Relaxed point defects in Hf3TiN4 (R-3m)

Each is one defect in a periodic cell, named by the atoms that it adds and removes. Nearby atoms may have rearranged, and its site needn't be the most stable one. Unless it was free, the lattice is the bulk crystal's, which may come from another functional.

One N vacancy (Hf27N35Ti9), relaxed in r2SCAN:
71
Lattice="4.742 8.2133 0 -9.4839 0 0 -1.5807 0.9126 10.2615" pbc="T T T"
Hf -6.336 0.008 -0.001
Hf -7.9 2.733 0.011
Hf -1.572 2.73 0.006
Hf -6.317 5.476 0.011
Hf -3.175 5.483 -0.001
Hf 0.007 5.472 0.004
Hf -4.74 8.212 0.023
Hf 1.592 8.21 0.006
N -6.314 1.822 1.328
N -3.167 1.829 1.319
N -0.002 1.845 1.303
N -4.735 4.557 1.328
N -1.58 4.569 1.323
N 1.573 4.568 1.332
N -3.137 7.287 1.308
N -0.005 7.297 1.323
N 3.144 7.292 1.303
Hf -7.909 0.912 2.637
Hf -1.576 0.91 2.645
Hf -4.744 6.393 2.637
Hf -4.74 0.908 2.659
Hf 0.001 3.631 2.657
Hf -6.327 3.653 2.655
Hf -3.156 3.651 2.659
Hf -1.593 6.395 2.663
Hf 1.598 6.397 2.657
N -7.895 2.745 3.925
N -4.743 2.738 3.919
N -1.587 2.748 3.926
N -6.325 5.465 3.925
N -3.159 5.465 3.922
N 0.002 5.474 3.909
N -1.57 8.217 3.922
N 1.569 8.213 3.926
Ti -6.329 1.816 5.137
Ti -3.154 1.821 5.127
Ti -7.896 4.559 5.127
Ti -4.737 4.573 5.137
Ti -1.594 4.556 5.126
Ti 0 7.316 5.126
Ti 0 1.896 5.159
Ti -3.098 7.264 5.16
Ti 3.1 7.265 5.159
N -7.917 0.91 6.315
N -4.74 0.917 6.344
N -1.57 0.906 6.324
N -6.321 3.649 6.332
N -3.164 3.646 6.344
N 0 3.661 6.34
N -4.746 6.401 6.315
N -1.569 6.381 6.344
N 1.572 6.383 6.34
Hf -7.898 2.729 7.609
Hf -4.747 2.741 7.6
Hf -1.582 2.729 7.609
Hf -6.312 5.475 7.609
Hf -3.176 5.481 7.601
Hf 0.003 5.474 7.606
Hf -4.737 8.211 7.572
Hf -1.593 8.224 7.601
Hf 1.587 8.219 7.609
N -9.495 1.815 8.933
N -6.312 1.822 8.947
N -3.163 1.826 8.938
N -7.91 4.567 8.933
N -4.734 4.555 8.947
N -1.583 4.566 8.934
N -6.319 7.315 8.933
N -3.16 7.3 8.944
N -0.004 7.301 8.934
Hf -6.336 3.658 10.245
